Relaxed surfaces of ZnMg3O4 (Pm-3m)

Miller indices refer to the conventional cell with roughly a = 4.2 Å. A slab's termination, or an adsorbate's site, needn't be the most stable one. Unless it was free, the lattice is the bulk crystal's, which may come from another functional.

A (100) slab (9 Mg, 12 O and 3 Zn atoms), relaxed in r2SCAN with the first 8 atoms held:
24
Lattice="4.2227 0 0 0 4.2227 0 0 0 24.8767" pbc="T T F"
Zn 0 0 11.383
O 2.111 0 11.383
O 0 2.111 11.383
Mg 2.111 2.111 11.383
O 0 0 13.494
Mg 2.111 0 13.494
Mg 0 2.111 13.494
O 2.111 2.111 13.494
O 2.111 0 7.147
O 0 2.111 7.147
Zn 0 0 7.168
Mg 2.111 2.111 7.18
O 0 0 9.272
Mg 2.111 0 9.27
Mg 0 2.111 9.27
O 2.111 2.111 9.276
Zn 0 0 15.628
O 2.111 0 15.598
O 0 2.111 15.598
Mg 2.111 2.111 15.598
Mg 2.111 0 17.677
Mg 0 2.111 17.677
O 2.111 2.111 17.704
O 0 0 17.777

A (110) slab (12 Mg, 16 O and 4 Zn atoms), relaxed in r2SCAN:
32
Lattice="4.2227 0 0 0 5.9718 0 0 0 26.2636" pbc="T T F"
O 0 4.495 7.233
Mg 2.111 4.477 7.357
O 2.111 3.035 8.693
Zn 0 3.074 8.657
Mg 0 5.888 8.722
O 2.111 5.912 8.711
O 0 1.523 10.009
Mg 2.111 1.498 10.015
O 0 4.489 10.231
Mg 2.111 4.476 10.213
O 2.111 0.007 11.646
Mg 0 2.968 11.634
O 2.111 2.972 11.643
Zn 0 0.002 11.655
O 0 1.474 13.091
Mg 2.111 1.486 13.103
O 0 4.459 13.172
Mg 2.111 4.471 13.16
Zn 0 2.988 14.608
O 2.111 2.993 14.618
Mg 0 5.954 14.63
O 2.111 5.958 14.62
O 0 1.503 16.033
Mg 2.111 1.49 16.051
Mg 2.111 4.484 16.248
O 0 4.508 16.254
Mg 0 2.902 17.542
O 2.111 0.049 17.571
Zn 0 0.088 17.607
O 2.111 2.926 17.553
Mg 2.111 1.491 18.907
O 0 1.509 19.03

A (310) slab (24 Mg, 32 O and 8 Zn atoms), relaxed in r2SCAN with the first 24 atoms held:
64
Lattice="4.2227 0 0 0 13.3533 0 0 0 24.335" pbc="T T F"
Zn 0 1.335 10.498
O 2.111 1.335 10.498
Mg 0 8.012 10.498
O 2.111 8.012 10.498
O 0 6.009 11.166
Mg 2.111 6.009 11.166
O 0 12.686 11.166
Mg 2.111 12.686 11.166
Mg 0 4.006 11.834
O 2.111 4.006 11.834
Zn 0 10.683 11.834
O 2.111 10.683 11.834
O 0 2.003 12.501
Mg 2.111 2.003 12.501
O 0 8.68 12.501
Mg 2.111 8.68 12.501
Mg 0 0 13.169
O 2.111 0 13.169
Zn 0 6.677 13.169
O 2.111 6.677 13.169
O 0 4.674 13.837
Mg 2.111 4.674 13.837
O 0 11.35 13.837
Mg 2.111 11.35 13.837
O 0 4.432 7.081
O 0 11.138 7.119
Mg 2.111 4.403 7.201
Mg 2.111 11.075 7.212
Zn 0 9.284 7.843
Mg 0 2.598 7.915
O 2.111 2.58 7.891
O 2.111 9.249 7.868
O 0 0.666 8.484
O 0 7.382 8.51
Mg 2.111 0.705 8.576
Mg 2.111 7.394 8.563
Zn 0 5.368 8.937
O 2.111 5.369 9.017
Mg 0 12.031 9.024
O 2.111 12.03 9.042
Mg 2.111 3.344 9.86
O 0 3.358 9.852
O 0 10.033 9.857
Mg 2.111 10.009 9.858
Zn 0 2.68 14.503
O 2.111 2.659 14.478
Mg 0 9.345 14.483
O 2.111 9.336 14.486
O 0 0.632 15.298
Mg 2.111 0.636 15.333
O 0 7.331 15.314
Mg 2.111 7.316 15.331
Mg 0 5.311 15.777
O 2.111 5.319 15.791
Zn 0 11.993 15.8
O 2.111 11.993 15.811
Mg 2.111 3.408 16.444
O 0 3.451 16.511
O 0 10.112 16.475
Mg 2.111 10.09 16.452
Mg 0 1.584 17.121
O 2.111 1.551 17.183
O 2.111 8.233 17.206
Zn 0 8.262 17.154

A (210) slab (18 Mg, 24 O and 6 Zn atoms), relaxed in r2SCAN with the first 16 atoms held:
48
Lattice="4.2227 0 0 0 9.4422 0 0 0 24.7065" pbc="T T F"
O 0 0 10.937
Mg 2.111 0 10.937
Mg 0 4.721 10.937
O 2.111 4.721 10.937
O 0 2.833 11.881
Mg 2.111 2.833 11.881
Zn 0 7.554 11.881
O 2.111 7.554 11.881
Mg 0 0.944 12.825
O 2.111 0.944 12.825
O 0 5.665 12.825
Mg 2.111 5.665 12.825
Zn 0 3.777 13.77
O 2.111 3.777 13.77
O 0 8.498 13.77
Mg 2.111 8.498 13.77
O 2.111 2.686 7.19
O 0 7.413 7.154
Mg 0 2.668 7.269
Mg 2.111 7.356 7.261
O 0 0.926 8.159
Mg 2.111 0.992 8.21
Zn 0 5.708 8.154
O 2.111 5.668 8.193
Mg 2.111 3.804 8.933
O 0 3.824 8.952
Mg 0 8.503 8.95
O 2.111 8.514 8.965
Zn 0 1.87 10.019
O 2.111 1.903 10.033
O 0 6.631 10.029
Mg 2.111 6.599 10.033
O 0 1.88 14.674
Mg 2.111 1.896 14.674
Mg 0 6.621 14.672
O 2.111 6.601 14.681
Zn 0 0.019 15.844
O 0 4.724 15.754
Mg 2.111 4.716 15.769
O 2.111 9.432 15.769
Mg 0 2.818 16.497
O 2.111 2.842 16.496
Mg 2.111 7.519 16.505
O 0 7.556 16.526
Mg 2.111 1.164 17.464
O 2.111 5.824 17.538
Zn 0 5.851 17.481
O 0 1.143 17.581
